Relaxed structures: Pnma CaSnO3(010) on F-43m BeTe(100)

1 cell of CaSnO3(010) on 2 of BeTe(100), with [100] along [001]; the film is strained by +2.5% and −0.7% in the plane and −0.4% along its normal. The learned potential PET-MAD placed the film on the substrate, for up to three pairs of terminations. DFT then relaxed up to 6 Å on each side of the interface, with the rest of the substrate held and the rest of the film rigid, and the same atoms of each slab alone.

The interface (14 Be, 10 Ca, 30 O, 10 Sn and 14 Te atoms), relaxed in r2SCAN+rVV10:
78
Lattice="3.9915 3.9915 0 -3.9915 3.9915 0 0 0 50.4" pbc="T T F"
Te -1.991 3.789 6.512
Te 1.998 4.192 6.514
Be -1.915 5.987 6.757
Be 0.003 0.01 7.977
Be 0.004 3.984 7.979
Te 0.015 1.995 9.435
Te -0.015 5.99 9.426
Be -1.996 1.996 10.832
Be 1.996 1.996 10.832
Te -1.996 3.992 12.243
Te 1.996 3.992 12.243
Be 0 0 13.655
Be 0 3.991 13.655
Te 0 1.996 15.066
Te 0 5.987 15.066
Be -1.996 1.996 16.477
Be 1.996 1.996 16.477
Te -1.996 3.992 17.888
Te 1.996 3.992 17.888
Be 0 4.005 19.289
Be 0 7.967 19.3
Te -0.029 2 20.673
Te 0.02 5.973 20.734
Be 1.933 2.067 22.058
Be -1.948 2.033 22.185
Te 2.22 3.938 23.483
Te -1.882 4.109 23.467
Be 0.049 4.52 24.993
O -0.24 3.231 25.88
O 0.98 5.446 25.908
Sn -2.332 3.433 26.223
Sn 1.838 3.407 26.314
O -1.986 5.421 26.745
O 3.722 3.794 26.834
O -1.978 2.84 28.168
O 1.219 3.695 28.235
Ca -0.098 5.608 28.206
Ca 0.008 1.603 28.272
O 3.764 3.817 29.788
O -1.831 5.397 29.761
Sn -2.228 3.406 30.159
Sn 1.78 3.411 30.18
O -0.222 3.012 30.561
O 1.385 5.413 30.588
Ca -0.461 1.258 32.124
O 2.337 3.142 32.124
O -2.476 3.977 32.125
Ca -0.369 5.161 32.125
O -0.214 3.017 33.669
O 1.385 5.41 33.667
Sn -2.216 3.409 34.087
Sn 1.775 3.409 34.087
O 3.765 3.8 34.505
O -1.826 5.398 34.508
Ca 0.017 1.567 36.049
O -1.957 2.839 36.049
O 1.211 3.674 36.049
Ca -0.072 5.648 36.049
O 3.764 3.799 37.592
O -1.824 5.397 37.592
Sn -2.216 3.409 38.012
Sn 1.775 3.408 38.012
O -0.214 3.018 38.43
O 1.385 5.411 38.434
Ca -0.459 1.252 39.953
O 2.342 3.147 39.969
O -2.477 3.978 39.969
Ca -0.382 5.168 39.953
O -0.218 2.96 41.52
O 1.325 5.407 41.521
Sn -2.226 3.431 41.935
Sn 1.798 3.399 41.934
O 3.765 3.882 42.314
O -1.746 5.398 42.317
Ca -0.115 1.758 43.675
Ca 0.125 5.509 43.674
O -2.038 2.899 43.88
O 1.263 3.588 43.878

The strained slab of Pnma CaSnO3(010) alone (10 Ca, 30 O and 10 Sn atoms), relaxed in r2SCAN+rVV10:
50
Lattice="3.9915 3.9915 0 -3.9915 3.9915 0 0 0 32" pbc="T T F"
O -0.194 2.929 7.015
O 1.311 5.414 7.014
Sn -2.134 3.341 7.407
Sn 1.724 3.475 7.407
O -1.976 5.365 7.717
O -0.244 7.624 7.718
Ca 0.025 1.504 9.247
Ca -0.112 5.634 9.246
O -1.949 2.817 9.345
O 1.201 3.661 9.345
O -1.854 5.375 10.825
O -0.233 7.746 10.829
Sn -2.222 3.385 11.291
Sn 1.768 3.385 11.29
O -0.218 3.023 11.725
O 1.407 5.391 11.726
Ca -0.459 1.244 13.239
O 2.339 3.128 13.239
O -2.475 3.963 13.239
Ca -0.367 5.147 13.24
O -0.213 3.003 14.784
O 1.386 5.396 14.782
Sn -2.215 3.395 15.202
Sn 1.777 3.394 15.202
O 3.766 3.786 15.619
O -1.825 5.384 15.623
Ca 0.018 1.552 17.164
O -1.956 2.825 17.164
O 1.212 3.66 17.164
Ca -0.071 5.634 17.164
O 3.765 3.784 18.707
O -1.823 5.383 18.707
Sn -2.215 3.395 19.127
Sn 1.776 3.394 19.127
O -0.213 3.003 19.545
O 1.386 5.396 19.549
Ca -0.457 1.238 21.068
O 2.343 3.132 21.084
O -2.476 3.964 21.084
Ca -0.38 5.154 21.068
O -0.216 2.946 22.635
O 1.327 5.393 22.636
Sn -2.225 3.417 23.05
Sn 1.799 3.385 23.049
O 3.767 3.868 23.429
O -1.744 5.384 23.432
Ca -0.114 1.744 24.79
Ca 0.126 5.495 24.789
O -2.037 2.884 24.995
O 1.264 3.574 24.993

The interface (14 Be, 10 Ca, 30 O, 10 Sn and 14 Te atoms), relaxed in r2SCAN+rVV10:
78
Lattice="3.9915 3.9915 0 -3.9915 3.9915 0 0 0 51.2" pbc="T T F"
Te -1.991 3.789 6.761
Te 1.998 4.192 6.764
Be -1.915 5.987 7.007
Be 0.003 0.01 8.226
Be 0.004 3.984 8.229
Te 0.015 1.995 9.685
Te -0.015 5.99 9.675
Be -1.996 1.996 11.082
Be 1.996 1.996 11.082
Te -1.996 3.992 12.493
Te 1.996 3.992 12.493
Be 0 0 13.904
Be 0 3.991 13.904
Te 0 1.996 15.315
Te 0 5.987 15.315
Be -1.996 1.996 16.727
Be 1.996 1.996 16.727
Te -1.996 3.992 18.138
Te 1.996 3.992 18.138
Be 0.002 0.005 19.545
Be -0.004 3.98 19.545
Te 0.009 5.983 20.932
Te -0.013 1.99 20.966
Be -1.968 5.949 22.323
Be 1.963 5.963 22.383
Te -2.107 4.009 23.75
Te 2.044 3.932 23.817
Be -0.042 3.666 24.921
O -0.275 3.403 26.381
Ca -1.594 5.49 26.54
O 0.396 6.516 26.534
Ca 2.327 5.442 26.579
O 0.567 1.19 27.938
O 2.164 3.583 27.973
Sn 0.205 3.181 28.421
Sn 0.2 7.164 28.388
O -1.768 2.754 28.798
O -0.227 5.146 28.873
O -0.046 7.727 30.346
O 0.791 2.892 30.368
Ca -1.943 4.919 30.396
Ca 1.963 5.008 30.369
O -1.776 2.769 31.898
O -0.177 5.163 31.896
Sn 0.213 3.161 32.316
Sn 0.213 7.153 32.316
O 0.603 1.159 32.736
O 2.202 3.552 32.733
O -0.351 3.427 34.278
Ca 2.446 5.31 34.278
Ca -1.634 5.401 34.278
O 0.472 6.583 34.278
O 0.605 1.158 35.821
O 2.202 3.551 35.821
Sn 0.213 3.16 36.241
Sn 0.213 7.153 36.241
O -1.776 2.77 36.659
O -0.177 5.163 36.663
O 0.775 2.895 38.203
Ca -1.931 4.913 38.204
Ca 1.969 5.002 38.203
O -0.046 7.721 38.204
O -1.776 2.769 39.748
O -0.177 5.163 39.746
Sn 0.209 3.154 40.161
Sn 0.208 7.148 40.162
O 0.595 1.153 40.613
O 2.197 3.545 40.607
O -0.354 3.425 42.108
O 0.475 6.583 42.109
Ca 2.445 5.279 42.198
Ca -1.661 5.395 42.201
O 0.466 1.147 43.729
O 2.188 3.412 43.724
Sn 0.169 3.246 44.053
Sn 0.296 7.11 44.053
O -1.753 2.692 44.437
O -0.26 5.189 44.443

The strained slab of Pnma CaSnO3(010) alone (10 Ca, 30 O and 10 Sn atoms), relaxed in r2SCAN+rVV10:
50
Lattice="3.9915 3.9915 0 -3.9915 3.9915 0 0 0 32" pbc="T T F"
O -0.303 3.336 7.008
O 0.397 6.628 7.008
Ca -1.429 5.261 7.22
Ca 2.322 5.501 7.22
O 0.687 1.156 8.569
O 2.209 3.627 8.57
Sn 0.242 3.15 8.946
Sn 0.211 7.172 8.946
O -1.772 2.717 9.367
O -0.223 5.159 9.366
O 0.784 2.899 10.915
Ca -1.937 4.914 10.928
Ca 1.975 4.994 10.929
O -0.039 7.716 10.915
O -1.772 2.766 12.452
O -0.173 5.159 12.45
Sn 0.218 3.157 12.87
Sn 0.218 7.149 12.87
O 0.608 1.155 13.291
O 2.207 3.549 13.288
O -0.346 3.423 14.833
Ca 2.451 5.307 14.832
Ca -1.63 5.397 14.833
O 0.477 6.58 14.833
O 0.61 1.154 16.375
O 2.207 3.547 16.375
Sn 0.218 3.157 16.795
Sn 0.218 7.149 16.796
O -1.771 2.766 17.213
O -0.172 5.159 17.217
O 0.78 2.891 18.758
Ca -1.926 4.91 18.759
Ca 1.973 4.999 18.758
O -0.042 7.717 18.758
O -1.772 2.766 20.302
O -0.173 5.159 20.3
Sn 0.214 3.15 20.716
Sn 0.213 7.145 20.716
O 0.6 1.15 21.167
O 2.202 3.542 21.162
O -0.35 3.422 22.663
O 0.479 6.579 22.663
Ca 2.45 5.275 22.752
Ca -1.657 5.391 22.755
O 0.471 1.144 24.283
O 2.193 3.409 24.279
Sn 0.173 3.242 24.608
Sn 0.3 7.107 24.607
O -1.749 2.688 24.991
O -0.255 5.185 24.997
